Relaxed structures: Ni5GaAs

In Ni5GaAs, every Ga atom was replaced by Al, Si or Ge. Each began in the structure of Ni5GaAs, and the atoms and the lattice relaxed within its symmetry.

Ni5GaAs (P4/mmm), relaxed in BEEF-vdW (VASP):
{"group": "P4/mmm", "cell": {"a": 3.691, "c": 6.436}, "sites": [["As", "1b", 0, 0, 0.5], ["Ga", "1c", 0.5, 0.5, 0], ["Ni", "1a", 0, 0, 0], ["Ni", "4i", 0, 0.5, 0.2721]]}

Ni5GaAs (P4/mmm), relaxed in optB86b-vdW (VASP):
{"group": "P4/mmm", "cell": {"a": 3.642, "c": 6.383}, "sites": [["As", "1b", 0, 0, 0.5], ["Ga", "1c", 0.5, 0.5, 0], ["Ni", "1a", 0, 0, 0], ["Ni", "4i", 0, 0.5, 0.2706]]}

Ni5GaAs (P4/mmm), relaxed in LAK (VASP):
{"group": "P4/mmm", "cell": {"a": 3.706, "c": 6.383}, "sites": [["As", "1b", 0, 0, 0.5], ["Ga", "1c", 0.5, 0.5, 0], ["Ni", "1a", 0, 0, 0], ["Ni", "4i", 0, 0.5, 0.2723]]}

Ni5AlAs (P4/mmm), relaxed in BEEF-vdW (VASP):
{"group": "P4/mmm", "cell": {"a": 3.674, "c": 6.441}, "sites": [["Al", "1c", 0.5, 0.5, 0], ["As", "1b", 0, 0, 0.5], ["Ni", "1a", 0, 0, 0], ["Ni", "4i", 0, 0.5, 0.2707]]}

Ni5AlAs (P4/mmm), relaxed in optB86b-vdW (VASP):
{"group": "P4/mmm", "cell": {"a": 3.631, "c": 6.392}, "sites": [["Al", "1c", 0.5, 0.5, 0], ["As", "1b", 0, 0, 0.5], ["Ni", "1a", 0, 0, 0], ["Ni", "4i", 0, 0.5, 0.2699]]}

Ni5SiAs (P4/mmm), relaxed in BEEF-vdW (VASP):
{"group": "P4/mmm", "cell": {"a": 3.637, "c": 6.412}, "sites": [["As", "1b", 0, 0, 0.5], ["Ni", "1a", 0, 0, 0], ["Ni", "4i", 0, 0.5, 0.2605], ["Si", "1c", 0.5, 0.5, 0]]}

Ni5SiAs (P4/mmm), relaxed in optB86b-vdW (VASP):
{"group": "P4/mmm", "cell": {"a": 3.589, "c": 6.402}, "sites": [["As", "1b", 0, 0, 0.5], ["Ni", "1a", 0, 0, 0], ["Ni", "4i", 0, 0.5, 0.2602], ["Si", "1c", 0.5, 0.5, 0]]}

Ni5SiAs (P4/mmm), relaxed in LAK (VASP):
{"group": "P4/mmm", "cell": {"a": 3.652, "c": 6.34}, "sites": [["As", "1b", 0, 0, 0.5], ["Ni", "1a", 0, 0, 0], ["Ni", "4i", 0, 0.5, 0.2608], ["Si", "1c", 0.5, 0.5, 0]]}

Ni5GeAs (P4/mmm), relaxed in BEEF-vdW (VASP):
{"group": "P4/mmm", "cell": {"a": 3.69, "c": 6.435}, "sites": [["As", "1b", 0, 0, 0.5], ["Ge", "1c", 0.5, 0.5, 0], ["Ni", "1a", 0, 0, 0], ["Ni", "4i", 0, 0.5, 0.269]]}

Ni5GeAs (P4/mmm), relaxed in optB86b-vdW (VASP):
{"group": "P4/mmm", "cell": {"a": 3.637, "c": 6.41}, "sites": [["As", "1b", 0, 0, 0.5], ["Ge", "1c", 0.5, 0.5, 0], ["Ni", "1a", 0, 0, 0], ["Ni", "4i", 0, 0.5, 0.2679]]}

Ni5GeAs (P4/mmm), relaxed in LAK (VASP):
{"group": "P4/mmm", "cell": {"a": 3.722, "c": 6.323}, "sites": [["As", "1b", 0, 0, 0.5], ["Ge", "1c", 0.5, 0.5, 0], ["Ni", "1a", 0, 0, 0], ["Ni", "4i", 0, 0.5, 0.2697]]}

Ni5SiAs (P4/mmm), held on the lattice of Ni5GaAs, relaxed in r2SCAN (our DFT code):
{"group": "P4/mmm", "cell": {"a": 3.628, "c": 6.33}, "sites": [["As", "1b", 0, 0, 0.5], ["Ni", "1a", 0, 0, 0], ["Ni", "4i", 0, 0.5, 0.2594], ["Si", "1c", 0.5, 0.5, 0]]}

Ni5SiAs (P4/mmm), held on the lattice of Ni5GaAs, relaxed in PBEsol (our DFT code):
{"group": "P4/mmm", "cell": {"a": 3.616, "c": 6.313}, "sites": [["As", "1b", 0, 0, 0.5], ["Ni", "1a", 0, 0, 0], ["Ni", "4i", 0, 0.5, 0.2612], ["Si", "1c", 0.5, 0.5, 0]]}

Ni5SiAs (P4/mmm), held on the lattice of Ni5GaAs, relaxed in BEEF-vdW (VASP):
{"group": "P4/mmm", "cell": {"a": 3.691, "c": 6.436}, "sites": [["As", "1b", 0, 0, 0.5], ["Ni", "1a", 0, 0, 0], ["Ni", "4i", 0, 0.5, 0.2593], ["Si", "1c", 0.5, 0.5, 0]]}

Ni5SiAs (P4/mmm), held on the lattice of Ni5GaAs, relaxed in optB86b-vdW (VASP):
{"group": "P4/mmm", "cell": {"a": 3.642, "c": 6.383}, "sites": [["As", "1b", 0, 0, 0.5], ["Ni", "1a", 0, 0, 0], ["Ni", "4i", 0, 0.5, 0.2596], ["Si", "1c", 0.5, 0.5, 0]]}

Ni5SiAs (P4/mmm), held on the lattice of Ni5GaAs, relaxed in LAK (VASP):
{"group": "P4/mmm", "cell": {"a": 3.706, "c": 6.382}, "sites": [["As", "1b", 0, 0, 0.5], ["Ni", "1a", 0, 0, 0], ["Ni", "4i", 0, 0.5, 0.2606], ["Si", "1c", 0.5, 0.5, 0]]}
